Relaxed crystal structures

AgInSe2 (R-3m), relaxed in HSE06:
{"group": "R-3m", "cell": {"a": 3.953, "c": 20.111}, "sites": [["Ag", "3a", 0, 0, 0], ["In", "3b", 0, 0, 0.5], ["Se", "6c", 0, 0, 0.2447]]}

AgIn3Te5 (P1), relaxed in HSE06:
{"group": "P1", "cell": {"a": 6.33, "b": 7.74, "c": 7.819, "alpha": 80.89, "beta": 66.03, "gamma": 65.9}, "sites": [["Ag", "1a", 0.8, 0.6, 0.8], ["In", "1a", 0.5818, 0.183, 0.5908], ["In", "1a", 0.3621, 0.799, 0.3772], ["In", "1a", 0.2013, 0.3944, 0.1695], ["Te", "1a", 0.7347, 0.4988, 0.4872], ["Te", "1a", 0.1278, 0.2653, 0.8933], ["Te", "1a", 0.9461, 0.9088, 0.7073], ["Te", "1a", 0.5739, 0.0823, 0.2604], ["Te", "1a", 0.3065, 0.719, 0.069]]}

AgInAl2Te5 (P1), relaxed in HSE06:
{"group": "P1", "cell": {"a": 6.223, "b": 7.446, "c": 7.683, "alpha": 82.09, "beta": 66.16, "gamma": 65.38}, "sites": [["Ag", "1a", 0.8, 0.6, 0.8], ["Al", "1a", 0.5845, 0.1835, 0.5919], ["Al", "1a", 0.3571, 0.801, 0.3923], ["In", "1a", 0.2016, 0.3935, 0.1801], ["Te", "1a", 0.7077, 0.4985, 0.4938], ["Te", "1a", 0.1538, 0.2588, 0.8827], ["Te", "1a", 0.941, 0.9213, 0.6967], ["Te", "1a", 0.5672, 0.0682, 0.2863], ["Te", "1a", 0.3098, 0.727, 0.0933]]}

AgInAt4 (I-4), relaxed in HSE06:
{"group": "I-4", "cell": {"a": 6.964, "c": 12.423}, "sites": [["Ag", "2a", 0, 0, 0], ["In", "2c", 0, 0.5, 0.25], ["At", "8g", 0.2453, 0.2708, 0.1205]]}

AgInAt2 (I4/mcm), relaxed in HSE06:
{"group": "I4/mcm", "cell": {"a": 8.591, "c": 7.873}, "sites": [["In", "4a", 0, 0, 0.25], ["Ag", "4b", 0, 0.5, 0.25], ["At", "8h", 0.1827, 0.6827, 0]]}
